Relaxed structures: Ta4MoSSe9

In Ta4MoSSe9, one Se atom in 27 (site 9 of 9) was replaced by As, Sb or Bi. All runs used one cell of 45 atoms, in which the atoms and the lattice relaxed.

Ta4MoSSe9 (Cm), relaxed in r2SCAN+D3(BJ):
{"group": "Cm", "cell": {"a": 5.899, "b": 3.406, "c": 32.038, "beta": 93.53}, "sites": [["Mo", "2a", 0.099, 0.5, 0.797], ["S", "2a", 0.1156, 0, 0.3467], ["Se", "2a", 0.0148, 0.5, 0.5449], ["Se", "2a", 0.0498, 0.5, 0.6496], ["Se", "2a", 0.1489, 0, 0.4465], ["Se", "2a", 0.2158, 0.5, 0.1472], ["Se", "2a", 0.2508, 0.5, 0.252], ["Se", "2a", 0.315, 0, 0.9452], ["Se", "2a", 0.35, 0, 0.0499], ["Se", "2a", 0.4153, 0.5, 0.7464], ["Se", "2a", 0.4492, 0.5, 0.8477], ["Ta", "2a", 0.199, 0, 0.5973], ["Ta", "2a", 0.2978, 0.5, 0.3935], ["Ta", "2a", 0.4, 0, 0.1996], ["Ta", "2a", 0.4992, 0.5, 0.9975]]}

Ta4MoSSe9 (Cm), relaxed in rVV10:
{"group": "Cm", "cell": {"a": 5.986, "b": 3.456, "c": 32.285, "beta": 93.56}, "sites": [["Mo", "2a", 0.401, 0, 0.2029], ["S", "2a", 0.3847, 0.5, 0.6538], ["Se", "2a", 0.0505, 0, 0.1517], ["Se", "2a", 0.0848, 0, 0.2542], ["Se", "2a", 0.1498, 0.5, 0.9495], ["Se", "2a", 0.1852, 0.5, 0.0555], ["Se", "2a", 0.249, 0, 0.7473], ["Se", "2a", 0.2845, 0, 0.8533], ["Se", "2a", 0.3509, 0.5, 0.553], ["Se", "2a", 0.4499, 0, 0.3498], ["Se", "2a", 0.4854, 0, 0.4559], ["Ta", "2a", 0.0008, 0, 0.0025], ["Ta", "2a", 0.1, 0.5, 0.8002], ["Ta", "2a", 0.2023, 0, 0.6067], ["Ta", "2a", 0.301, 0.5, 0.4028]]}

Ta4MoSSe9 (Cm), relaxed in HSE06+D3(BJ):
{"group": "Cm", "cell": {"a": 5.799, "b": 3.348, "c": 30.666, "beta": 93.63}, "sites": [["Mo", "2a", 0.099, 0.5, 0.7969], ["S", "2a", 0.1147, 0, 0.3445], ["Se", "2a", 0.0139, 0.5, 0.5425], ["Se", "2a", 0.0506, 0.5, 0.6523], ["Se", "2a", 0.1497, 0, 0.4491], ["Se", "2a", 0.2149, 0.5, 0.1446], ["Se", "2a", 0.2516, 0.5, 0.2544], ["Se", "2a", 0.3143, 0, 0.9425], ["Se", "2a", 0.3509, 0, 0.0522], ["Se", "2a", 0.4147, 0.5, 0.7442], ["Se", "2a", 0.45, 0.5, 0.8496], ["Ta", "2a", 0.199, 0, 0.5975], ["Ta", "2a", 0.2978, 0.5, 0.3937], ["Ta", "2a", 0.4, 0, 0.1996], ["Ta", "2a", 0.4993, 0.5, 0.9974]]}

As substituting for Se (site 9 of 9) in Ta4MoSSe9 (Cm), 1 in 27, relaxed in r2SCAN+D3(BJ):
45
Lattice="-5.1193 -2.9556 -0.0021 5.1191 -2.9553 0.0011 1.7161 0.9908 31.7685" pbc="T T T"
Ta -1.707 -2.956 0.132
Ta 1.706 -2.956 0.133
Ta -0.001 0 0.121
Se -3.42 -1.975 1.804
Se -0.001 -1.964 1.805
Se 3.418 -1.974 1.806
Se -1.704 -2.954 4.788
Se 1.709 -2.954 4.789
As 0.003 0.001 4.823
Mo 0.002 -3.929 6.385
Mo -1.713 -0.989 6.384
Mo 1.718 -0.989 6.386
Se -1.704 -2.954 8.014
Se 1.709 -2.954 8.015
Se 0.002 0.001 7.994
Se 0.004 -3.941 11.081
Se -1.699 -0.981 11.081
Se 1.708 -0.981 11.082
Ta -3.403 -1.965 12.75
Ta 0.004 -1.975 12.751
Ta 3.411 -1.964 12.752
Se 0.004 -3.941 14.427
Se -1.7 -0.982 14.427
Se 1.708 -0.982 14.428
Se -3.407 -1.967 17.573
Se 0.006 -1.967 17.574
Se 3.419 -1.967 17.575
Ta -1.701 -2.953 19.267
Ta 1.712 -2.952 19.268
Ta 0.006 0.003 19.268
S -3.408 -1.967 20.76
S 0.005 -1.967 20.761
S 3.418 -1.967 20.763
Se -1.698 -2.95 23.792
Se 1.715 -2.951 23.793
Se 0.009 0.005 23.793
Ta 0.007 -3.936 25.461
Ta -1.698 -0.98 25.461
Ta 1.714 -0.981 25.462
Se -1.699 -2.951 27.136
Se 1.714 -2.951 27.137
Se 0.008 0.005 27.137
Se 0.007 -3.934 30.232
Se -1.695 -0.978 30.232
Se 1.716 -0.983 30.233

As substituting for Se (site 9 of 9) in Ta4MoSSe9 (Cm), 1 in 27, relaxed in rVV10:
45
Lattice="-5.1946 -2.9991 -0.0019 5.1945 -2.9988 0.0009 1.7402 1.0047 31.9989" pbc="T T T"
Ta -1.732 -2.999 0.118
Ta 1.731 -2.999 0.118
Ta 0 0 0.106
Se -3.471 -2.004 1.823
Se -0.001 -1.992 1.824
Se 3.469 -2.004 1.825
Se -1.73 -2.998 4.814
Se 1.733 -2.998 4.815
As 0.001 0.001 4.842
Mo 0.001 -3.987 6.444
Mo -1.74 -1.004 6.444
Mo 1.742 -1.005 6.445
Se -1.73 -2.998 8.107
Se 1.733 -2.998 8.108
Se 0.001 0.001 8.082
Se 0.004 -3.998 11.153
Se -1.726 -0.996 11.153
Se 1.734 -0.996 11.154
Ta -3.456 -1.995 12.856
Ta 0.004 -2.001 12.856
Ta 3.464 -1.995 12.857
Se 0.004 -3.998 14.565
Se -1.727 -0.997 14.565
Se 1.734 -0.997 14.566
Se -3.457 -1.996 17.687
Se 0.006 -1.996 17.688
Se 3.469 -1.996 17.689
Ta -1.726 -2.996 19.415
Ta 1.737 -2.996 19.416
Ta 0.006 0.003 19.416
S -3.458 -1.996 20.928
S 0.005 -1.996 20.929
S 3.468 -1.996 20.93
Se -1.724 -2.995 23.931
Se 1.739 -2.995 23.932
Se 0.008 0.004 23.932
Ta 0.007 -3.994 25.632
Ta -1.724 -0.995 25.632
Ta 1.739 -0.996 25.633
Se -1.725 -2.995 27.341
Se 1.738 -2.995 27.342
Se 0.007 0.004 27.342
Se 0.006 -3.992 30.415
Se -1.72 -0.993 30.415
Se 1.74 -0.998 30.416

As substituting for Se (site 9 of 9) in Ta4MoSSe9 (Cm), 1 in 27, relaxed in HSE06+D3(BJ):
45
Lattice="-5.0306 -2.9044 -0.0019 5.0305 -2.9042 0.0009 1.6857 0.9732 30.3472" pbc="T T T"
Ta -1.679 -2.905 0.129
Ta 1.675 -2.906 0.13
Ta -0.003 -0.002 0.11
Se -3.368 -1.944 1.807
Se -0.003 -1.925 1.808
Se 3.362 -1.944 1.809
Se -1.675 -2.903 4.513
Se 1.679 -2.903 4.514
As 0.002 0.001 4.531
Mo 0.002 -3.858 6.1
Mo -1.686 -0.973 6.1
Mo 1.69 -0.973 6.101
Se -1.675 -2.903 7.725
Se 1.679 -2.903 7.726
Se 0.002 0.001 7.696
Se 0.005 -3.872 10.5
Se -1.669 -0.964 10.5
Se 1.68 -0.963 10.501
Ta -3.345 -1.931 12.173
Ta 0.005 -1.938 12.174
Ta 3.355 -1.931 12.175
Se 0.005 -3.871 13.857
Se -1.67 -0.964 13.856
Se 1.68 -0.964 13.858
Se -3.342 -1.929 16.71
Se 0.002 -1.929 16.711
Se 3.36 -1.938 16.712
Ta -1.67 -2.913 18.402
Ta 1.672 -2.894 18.403
Ta 0.018 0.01 18.402
S -3.341 -1.929 19.907
S -0.001 -1.929 19.908
S 3.36 -1.941 19.909
Se -1.671 -2.901 22.654
Se 1.683 -2.901 22.655
Se 0.007 0.004 22.655
Ta 0.005 -3.868 24.324
Ta -1.67 -0.964 24.323
Ta 1.683 -0.966 24.325
Se -1.672 -2.901 26.006
Se 1.683 -2.902 26.007
Se 0.006 0.004 26.007
Se 0.002 -3.865 28.805
Se -1.666 -0.962 28.805
Se 1.684 -0.97 28.806

Sb substituting for Se (site 9 of 9) in Ta4MoSSe9 (Cm), 1 in 27, relaxed in r2SCAN+D3(BJ):
45
Lattice="-5.1268 -2.96 -0.0019 5.1267 -2.9598 0.0009 1.7174 0.9915 31.867" pbc="T T T"
Ta -1.711 -2.96 0.085
Ta 1.708 -2.962 0.086
Ta -0.003 -0.002 0.07
Se -3.425 -1.978 1.752
Se -0.002 -1.969 1.753
Se 3.421 -1.977 1.754
Sb 0.004 0.002 4.676
Se -1.705 -2.958 4.876
Se 1.712 -2.958 4.877
Mo 0.003 -3.877 6.503
Mo -1.764 -1.018 6.502
Mo 1.771 -1.019 6.504
Se 0.003 0.002 8.019
Se -1.706 -2.958 8.143
Se 1.712 -2.958 8.144
Se 0.006 -3.949 11.155
Se -1.698 -0.98 11.155
Se 1.71 -0.98 11.156
Ta -3.403 -1.965 12.824
Ta 0.006 -1.98 12.825
Ta 3.415 -1.965 12.825
Se 0.005 -3.948 14.497
Se -1.7 -0.981 14.497
Se 1.71 -0.981 14.498
Se -3.413 -1.97 17.628
Se 0.005 -1.971 17.629
Se 3.423 -1.97 17.63
Ta -1.704 -2.957 19.321
Ta 1.714 -2.957 19.322
Ta 0.004 0.003 19.322
S -3.414 -1.971 20.812
S 0.005 -1.971 20.813
S 3.422 -1.97 20.814
Se -1.705 -2.956 23.842
Se 1.714 -2.958 23.843
Se 0.006 0.003 23.843
Ta 0.003 -3.943 25.51
Ta -1.702 -0.983 25.51
Ta 1.714 -0.986 25.511
Se -1.705 -2.957 27.183
Se 1.713 -2.958 27.184
Se 0.005 0.003 27.184
Se 0.004 -3.94 30.281
Se -1.7 -0.981 30.281
Se 1.716 -0.986 30.282

Sb substituting for Se (site 9 of 9) in Ta4MoSSe9 (Cm), 1 in 27, relaxed in rVV10:
45
Lattice="-5.2025 -3.0036 -0.0018 5.2023 -3.0034 0.0009 1.7422 1.0058 32.1053" pbc="T T T"
Ta -0.003 -0.001 0.049
Ta -1.736 -3.004 0.062
Ta 1.732 -3.005 0.063
Se -3.475 -2.006 1.763
Se -0.002 -1.999 1.764
Se 3.47 -2.006 1.765
Sb 0.004 0.002 4.695
Se -1.731 -3.002 4.904
Se 1.737 -3.002 4.905
Mo 0.003 -3.933 6.567
Mo -1.791 -1.034 6.566
Mo 1.798 -1.034 6.567
Se 0.003 0.002 8.109
Se -1.731 -3.001 8.24
Se 1.737 -3.002 8.241
Se 0.006 -4.006 11.237
Se -1.724 -0.995 11.237
Se 1.736 -0.995 11.238
Ta -3.458 -1.996 12.939
Ta 0.006 -2.005 12.94
Ta 3.469 -1.996 12.941
Se 0.006 -4.004 14.644
Se -1.727 -0.997 14.644
Se 1.738 -0.997 14.644
Se -3.463 -1.999 17.749
Se 0.005 -2 17.75
Se 3.473 -1.999 17.751
Ta -1.729 -3.001 19.476
Ta 1.739 -3.001 19.476
Ta 0.005 0.003 19.476
S -3.464 -2 20.986
S 0.004 -2 20.987
S 3.473 -2 20.988
Se -1.73 -3.001 23.986
Se 1.739 -3.001 23.986
Se 0.005 0.003 23.987
Ta 0.003 -4.002 25.686
Ta -1.729 -0.998 25.686
Ta 1.738 -1 25.687
Se -1.731 -3.001 27.392
Se 1.738 -3.002 27.393
Se 0.004 0.003 27.393
Se 0.004 -4 30.465
Se -1.726 -0.996 30.465
Se 1.74 -1 30.465

Sb substituting for Se (site 9 of 9) in Ta4MoSSe9 (Cm), 1 in 27, relaxed in HSE06+D3(BJ) (doubtful: this method may have relaxed the cell to another structure than the given one):
45
Lattice="-5.0541 -2.918 0.0009 5.0542 -2.9181 -0.0005 1.6804 0.9702 30.289" pbc="T T T"
Ta 0 0 0.106
Ta -1.685 -2.917 0.154
Ta 1.685 -2.918 0.154
Se -3.396 -1.961 1.815
Se 3.397 -1.961 1.814
Se 0 -1.914 1.814
Se -1.684 -2.918 4.403
Se 1.685 -2.917 4.403
Sb 0.001 0 4.517
Mo 0.001 -3.624 6.079
Mo -1.914 -1.105 6.079
Mo 1.916 -1.105 6.079
Se 0.001 0.001 7.369
Se -1.683 -2.917 7.781
Se 1.686 -2.917 7.781
Se -0.001 -3.905 10.481
Se -1.675 -0.967 10.482
Se 1.672 -0.967 10.481
Ta -0.002 -1.955 12.152
Ta -3.362 -1.941 12.153
Ta 3.36 -1.942 12.152
Se -0.001 -3.895 13.82
Se -1.683 -0.972 13.826
Se 1.681 -0.972 13.82
Se -3.408 -1.967 16.677
Se 0.03 -1.967 16.677
Se 3.366 -1.909 16.676
Ta 1.781 -2.978 18.373
Ta -1.688 -2.805 18.374
Ta -0.104 -0.06 18.373
S -3.429 -1.98 19.871
S 0.052 -1.98 19.871
S 3.366 -1.883 19.87
Se -1.69 -2.919 22.646
Se 1.682 -2.922 22.646
Se -0.006 -0.004 22.646
Ta -0.005 -3.893 24.309
Ta -1.688 -0.975 24.315
Ta 1.68 -0.976 24.309
Se -1.69 -2.921 25.987
Se 1.679 -2.921 25.987
Se -0.002 -0.001 25.987
Se -0.017 -3.886 28.777
Se -1.677 -0.968 28.776
Se 1.68 -0.989 28.776

Bi substituting for Se (site 9 of 9) in Ta4MoSSe9 (Cm), 1 in 27, relaxed in r2SCAN+D3(BJ):
45
Lattice="-5.1222 -2.9573 -0.0014 5.122 -2.957 0.0007 1.7137 0.9894 32.0736" pbc="T T T"
Ta -1.707 -2.957 0.008
Ta 1.707 -2.957 0.009
Ta 0 0 0.006
Se -3.413 -1.971 1.679
Se 0 -1.974 1.68
Se 3.413 -1.97 1.68
Bi 0.002 0.001 4.617
Se -1.706 -2.956 5.003
Se 1.709 -2.956 5.004
Mo 0.001 -3.88 6.643
Mo -1.758 -1.015 6.643
Mo 1.762 -1.016 6.644
Se 0.002 0.001 8.141
Se -1.706 -2.956 8.275
Se 1.709 -2.956 8.276
Se 0.002 -3.946 11.286
Se -1.701 -0.982 11.286
Se 1.706 -0.982 11.287
Ta -3.406 -1.966 12.957
Ta 0.002 -1.978 12.958
Ta 3.41 -1.966 12.958
Se 0.002 -3.945 14.629
Se -1.703 -0.983 14.629
Se 1.706 -0.983 14.63
Se -3.411 -1.969 17.751
Se 0.003 -1.969 17.752
Se 3.418 -1.97 17.753
Ta -1.704 -2.956 19.446
Ta 1.71 -2.955 19.446
Ta 0.004 0.002 19.446
S -3.411 -1.969 20.937
S 0.003 -1.969 20.938
S 3.418 -1.97 20.938
Se -1.702 -2.954 23.964
Se 1.713 -2.954 23.965
Se 0.006 0.003 23.965
Ta 0.004 -3.939 25.635
Ta -1.701 -0.982 25.635
Ta 1.713 -0.984 25.635
Se -1.703 -2.954 27.308
Se 1.712 -2.955 27.308
Se 0.005 0.003 27.308
Se 0.007 -3.939 30.41
Se -1.701 -0.982 30.41
Se 1.714 -0.982 30.411

Bi substituting for Se (site 9 of 9) in Ta4MoSSe9 (Cm), 1 in 27, relaxed in rVV10:
45
Lattice="-5.1958 -2.9998 -0.0015 5.1958 -2.9998 0.0008 1.739 1.004 32.3619" pbc="T T T"
Ta -1.732 -3 0.002
Ta 1.732 -3 0.003
Ta 0 0 0
Se -3.461 -1.998 1.706
Se 0 -2.004 1.707
Se 3.461 -1.998 1.708
Bi 0.002 0.001 4.622
Se -1.73 -2.999 5.03
Se 1.734 -2.999 5.031
Mo 0.001 -3.935 6.706
Mo -1.784 -1.03 6.706
Mo 1.788 -1.031 6.707
Se 0.002 0.001 8.237
Se -1.73 -2.998 8.375
Se 1.734 -2.999 8.375
Se 0.005 -4 11.381
Se -1.724 -0.995 11.381
Se 1.734 -0.995 11.381
Ta -3.455 -1.995 13.085
Ta 0.005 -2.002 13.086
Ta 3.465 -1.995 13.087
Se 0.005 -3.999 14.79
Se -1.726 -0.996 14.79
Se 1.735 -0.996 14.791
Se -3.459 -1.997 17.901
Se 0.004 -1.997 17.901
Se 3.468 -1.997 17.902
Ta -1.728 -2.998 19.63
Ta 1.736 -2.998 19.63
Ta 0.004 0.002 19.63
S -3.46 -1.998 21.141
S 0.004 -1.998 21.142
S 3.468 -1.998 21.143
Se -1.729 -2.998 24.149
Se 1.736 -2.998 24.15
Se 0.004 0.002 24.15
Ta 0.003 -3.997 25.853
Ta -1.728 -0.998 25.853
Ta 1.735 -0.999 25.853
Se -1.729 -2.998 27.56
Se 1.735 -2.998 27.561
Se 0.003 0.002 27.561
Se 0.008 -3.996 30.659
Se -1.725 -0.996 30.659
Se 1.74 -0.995 30.66

Bi substituting for Se (site 9 of 9) in Ta4MoSSe9 (Cm), 1 in 27, relaxed in HSE06+D3(BJ) (doubtful: this method may have relaxed the cell to another structure than the given one):
45
Lattice="-5.0416 -2.9108 -0.0011 5.0414 -2.9105 0.0006 1.6858 0.9733 30.5013" pbc="T T T"
Ta -0.001 0 0.044
Ta -1.68 -2.91 0.059
Ta 1.681 -2.911 0.06
Se -3.361 -1.941 1.732
Se 0 -1.94 1.732
Se 3.361 -1.94 1.733
Bi 0.003 0.002 4.347
Se -1.678 -2.91 4.615
Se 1.682 -2.909 4.615
Mo 0.002 -3.761 6.257
Mo -1.78 -1.028 6.256
Mo 1.786 -1.029 6.258
Se 0.003 0.002 7.695
Se -1.678 -2.909 7.903
Se 1.683 -2.91 7.904
Se 0.002 -3.888 10.609
Se -1.671 -0.965 10.608
Se 1.675 -0.965 10.61
Ta -3.351 -1.935 12.283
Ta 0.002 -1.949 12.283
Ta 3.355 -1.934 12.284
Se 0.002 -3.883 13.959
Se -1.676 -0.968 13.956
Se 1.679 -0.967 13.959
Se 3.363 -1.961 16.796
Se -3.339 -1.928 16.794
Se -0.017 -1.928 16.795
Ta -1.678 -2.985 18.49
Ta 1.617 -2.871 18.49
Ta 0.068 0.039 18.49
S 3.363 -1.979 19.993
S -3.325 -1.919 19.992
S -0.032 -1.919 19.992
Se -1.677 -2.909 22.752
Se 1.683 -2.908 22.752
Se 0.006 0.003 22.752
Ta 0.002 -3.877 24.423
Ta -1.675 -0.967 24.418
Ta 1.684 -0.97 24.424
Se -1.678 -2.907 26.1
Se 1.685 -2.91 26.1
Se 0.004 0.002 26.1
Se 0.003 -3.876 28.892
Se -1.673 -0.966 28.892
Se 1.686 -0.97 28.892
